Relaxed crystal structures

PbZnTeO6 (P42nm), relaxed in r2SCAN+rVV10:
{"group": "P4_2nm", "cell": {"a": 4.758, "c": 9.506}, "sites": [["Zn", "2a", 0, 0, 0], ["Pb", "2a", 0, 0, 0.3305], ["Te", "2a", 0, 0, 0.6656], ["O", "4c", 0.3068, 0.3068, 0.0146], ["O", "4c", 0.3175, 0.3175, 0.3224], ["O", "4c", 0.2876, 0.2876, 0.6609]]}

PbCdTeO6 (P42nm), relaxed in r2SCAN+rVV10:
{"group": "P4_2nm", "cell": {"a": 4.883, "c": 9.795}, "sites": [["Cd", "2a", 0, 0, 0], ["Pb", "2a", 0, 0, 0.3305], ["Te", "2a", 0, 0, 0.6658], ["O", "4c", 0.3185, 0.3185, 0.0145], ["O", "4c", 0.311, 0.311, 0.3116], ["O", "4c", 0.28, 0.28, 0.6705]]}

ScHfTaO6 (P42nm), relaxed in r2SCAN+rVV10:
{"group": "P4_2nm", "cell": {"a": 4.776, "c": 9.47}, "sites": [["Sc", "2a", 0, 0, 0], ["Hf", "2a", 0, 0, 0.3329], ["Ta", "2a", 0, 0, 0.6671], ["O", "4c", 0.3093, 0.3093, 0.0072], ["O", "4c", 0.3068, 0.3068, 0.325], ["O", "4c", 0.2955, 0.2955, 0.6697]]}

LiTaMoO6 (P42nm), relaxed in r2SCAN+rVV10:
{"group": "P4_2nm", "cell": {"a": 4.711, "c": 8.931}, "sites": [["Li", "2a", 0, 0, 0], ["Ta", "2a", 0, 0, 0.3325], ["Mo", "2a", 0, 0, 0.6709], ["O", "4c", 0.3136, 0.3136, 0.008], ["O", "4c", 0.2961, 0.2961, 0.3192], ["O", "4c", 0.2873, 0.2873, 0.6819]]}

CaPbTeO6 (P42nm), relaxed in r2SCAN+rVV10:
{"group": "P4_2nm", "cell": {"a": 4.915, "c": 9.831}, "sites": [["Ca", "2a", 0, 0, 0], ["Pb", "2a", 0, 0, 0.3304], ["Te", "2a", 0, 0, 0.6657], ["O", "4c", 0.3203, 0.3203, 0.0151], ["O", "4c", 0.3103, 0.3103, 0.3097], ["O", "4c", 0.2781, 0.2781, 0.6715]]}

HgSnTeO6 (P42nm), relaxed in r2SCAN+rVV10:
{"group": "P4_2nm", "cell": {"a": 4.847, "c": 9.677}, "sites": [["Hg", "2a", 0, 0, 0], ["Sn", "2a", 0, 0, 0.3301], ["Te", "2a", 0, 0, 0.6667], ["O", "4c", 0.3245, 0.3245, 0.0074], ["O", "4c", 0.2984, 0.2984, 0.3066], ["O", "4c", 0.2802, 0.2802, 0.6817]]}

HgZrTeO6 (P42nm), relaxed in r2SCAN+rVV10:
{"group": "P4_2nm", "cell": {"a": 4.902, "c": 9.707}, "sites": [["Hg", "2a", 0, 0, 0], ["Zr", "2a", 0, 0, 0.3252], ["Te", "2a", 0, 0, 0.6654], ["O", "4c", 0.3257, 0.3257, 0.0087], ["O", "4c", 0.2995, 0.2995, 0.3026], ["O", "4c", 0.2751, 0.2751, 0.6833]]}

NaPbIO6 (P42nm), relaxed in r2SCAN+rVV10:
{"group": "P4_2nm", "cell": {"a": 4.868, "c": 9.566}, "sites": [["Na", "2a", 0, 0, 0], ["Pb", "2a", 0, 0, 0.3282], ["I", "2a", 0, 0, 0.6658], ["O", "4c", 0.3179, 0.3179, 0.0179], ["O", "4c", 0.313, 0.313, 0.3095], ["O", "4c", 0.2739, 0.2739, 0.6684]]}
